Relaxed crystal structures

HgGa2SiSb4 (I-42m), relaxed in r2SCAN:
{"group": "I-42m", "cell": {"a": 6.224, "c": 12.207}, "sites": [["Hg", "2a", 0, 0, 0], ["Si", "2b", 0, 0, 0.5], ["Ga", "4d", 0, 0.5, 0.25], ["Sb", "8i", 0.263, 0.263, 0.1265]]}

HgGe5Si2As2 (I-4m2), relaxed in r2SCAN:
{"group": "I-4m2", "cell": {"a": 3.982, "c": 29.182}, "sites": [["Hg", "2a", 0, 0, 0], ["As", "4f", 0, 0.5, 0.0585], ["Si", "4e", 0, 0, 0.3946], ["Ge", "4f", 0, 0.5, 0.848], ["Ge", "4e", 0, 0, 0.2011], ["Ge", "2c", 0, 0.5, 0.25]]}

HgGe6SiSb2 (I-4m2), relaxed in r2SCAN:
{"group": "I-4m2", "cell": {"a": 4.126, "c": 30.457}, "sites": [["Hg", "2a", 0, 0, 0], ["Sb", "4f", 0, 0.5, 0.0606], ["Ge", "4e", 0, 0, 0.3852], ["Ge", "4f", 0, 0.5, 0.8395], ["Ge", "4e", 0, 0, 0.2065], ["Si", "2c", 0, 0.5, 0.25]]}

HgSn2Ge4SiAs2 (I-4m2), relaxed in r2SCAN:
{"group": "I-4m2", "cell": {"a": 4.151, "c": 30.103}, "sites": [["Hg", "2a", 0, 0, 0], ["As", "4f", 0, 0.5, 0.0537], ["Sn", "4e", 0, 0, 0.393], ["Ge", "4f", 0, 0.5, 0.84], ["Ge", "4e", 0, 0, 0.206], ["Si", "2c", 0, 0.5, 0.25]]}

HgGe6SiSbAs (Imm2), relaxed in r2SCAN:
{"group": "Imm2", "cell": {"a": 4.042, "b": 4.088, "c": 29.876}, "sites": [["Hg", "2a", 0, 0, 0], ["As", "2b", 0, 0.5, 0.0546], ["Si", "2a", 0, 0, 0.5996], ["Ge", "2b", 0, 0.5, 0.6441], ["Ge", "2a", 0, 0, 0.1916], ["Ge", "2b", 0, 0.5, 0.2385], ["Ge", "2a", 0, 0, 0.7859], ["Ge", "2b", 0, 0.5, 0.8329], ["Ge", "2a", 0, 0, 0.3805], ["Sb", "2b", 0, 0.5, 0.4358]]}

HgGe5Si2SbAs (Imm2), relaxed in r2SCANh:
{"group": "Imm2", "cell": {"a": 4.003, "b": 4.069, "c": 29.714}, "sites": [["Hg", "2a", 0, 0, 0], ["As", "2b", 0, 0.5, 0.0543], ["Ge", "2a", 0, 0, 0.6028], ["Ge", "2b", 0, 0.5, 0.6499], ["Si", "2a", 0, 0, 0.1956], ["Ge", "2b", 0, 0.5, 0.2407], ["Si", "2a", 0, 0, 0.7867], ["Ge", "2b", 0, 0.5, 0.8317], ["Ge", "2a", 0, 0, 0.3798], ["Sb", "2b", 0, 0.5, 0.4351]]}

HgGe5Si2SbAs (Imm2), relaxed in r2SCAN:
{"group": "Imm2", "cell": {"a": 4.02, "b": 4.066, "c": 29.751}, "sites": [["Hg", "2a", 0, 0, 0], ["As", "2b", 0, 0.5, 0.0552], ["Si", "2a", 0, 0, 0.6006], ["Ge", "2b", 0, 0.5, 0.6454], ["Ge", "2a", 0, 0, 0.1935], ["Si", "2b", 0, 0.5, 0.2385], ["Ge", "2a", 0, 0, 0.7842], ["Ge", "2b", 0, 0.5, 0.8318], ["Ge", "2a", 0, 0, 0.3797], ["Sb", "2b", 0, 0.5, 0.4353]]}

HgGe5Si2SbAs (Imm2), relaxed in HSEsol:
{"group": "Imm2", "cell": {"a": 3.976, "b": 4.052, "c": 29.41}, "sites": [["Hg", "2a", 0, 0, 0], ["As", "2b", 0, 0.5, 0.0541], ["Si", "2a", 0, 0, 0.6003], ["Ge", "2b", 0, 0.5, 0.6448], ["Ge", "2a", 0, 0, 0.1932], ["Si", "2b", 0, 0.5, 0.2381], ["Ge", "2a", 0, 0, 0.7843], ["Ge", "2b", 0, 0.5, 0.8318], ["Ge", "2a", 0, 0, 0.38], ["Sb", "2b", 0, 0.5, 0.4354]]}

HgGe5Si2SbAs (C2), relaxed in r2SCAN:
{"group": "C2", "cell": {"a": 5.502, "b": 35.342, "c": 5.496, "beta": 89.36}, "sites": [["Hg", "2a", 0, 0.2314, 0], ["Hg", "2b", 0, 0.7591, 0.5], ["As", "4c", 0.1684, 0.667, 0.6701], ["Sb", "4c", 0.1878, 0.3377, 0.8084], ["Si", "2a", 0, 0.6273, 0], ["Si", "2b", 0, 0.128, 0.5], ["Si", "4c", 0.7395, 0.0078, 0.7489], ["Ge", "2a", 0, 0.0441, 0], ["Ge", "2b", 0, 0.9705, 0.5], ["Ge", "2a", 0, 0.4662, 0], ["Ge", "2b", 0, 0.5496, 0.5], ["Ge", "2b", 0, 0.3867, 0.5], ["Ge", "2a", 0, 0.8854, 0], ["Ge", "4c", 0.2342, 0.0883, 0.7624], ["Ge", "4c", 0.2364, 0.9274, 0.7418]]}

HgGe5Si2SbAs (P3m1), relaxed in r2SCAN:
{"group": "P3m1", "cell": {"a": 3.936, "c": 37.698}, "sites": [["As", "1a", 0, 0, 0], ["Si", "1b", "1/3", "2/3", 0.0266], ["Si", "1b", "1/3", "2/3", 0.0886], ["Ge", "1c", "2/3", "1/3", 0.1094], ["Ge", "1c", "2/3", "1/3", 0.1747], ["Si", "1a", 0, 0, 0.1955], ["Si", "1a", 0, 0, 0.2575], ["As", "1b", "1/3", "2/3", 0.284], ["Sb", "1c", "2/3", "1/3", 0.3788], ["Ge", "1a", 0, 0, 0.4129], ["Ge", "1a", 0, 0, 0.4777], ["Ge", "1b", "1/3", "2/3", 0.5001], ["Ge", "1b", "1/3", "2/3", 0.5652], ["Ge", "1c", "2/3", "1/3", 0.5877], ["Ge", "1c", "2/3", "1/3", 0.6528], ["Ge", "1a", 0, 0, 0.6752], ["Ge", "1a", 0, 0, 0.74], ["Sb", "1b", "1/3", "2/3", 0.7742], ["Hg", "1c", "2/3", "1/3", 0.8544], ["Hg", "1b", "1/3", "2/3", 0.9182]]}
